Relaxed crystal structures

MnIrGe (Pnma), relaxed in r2SCAN:
{"group": "Pnma", "cell": {"a": 6.234, "b": 3.977, "c": 7.359}, "sites": [["Mn", "4c", 0.0295, 0.25, 0.1826], ["Ir", "4c", 0.1653, 0.25, 0.5569], ["Ge", "4c", 0.2734, 0.25, 0.8731]]}
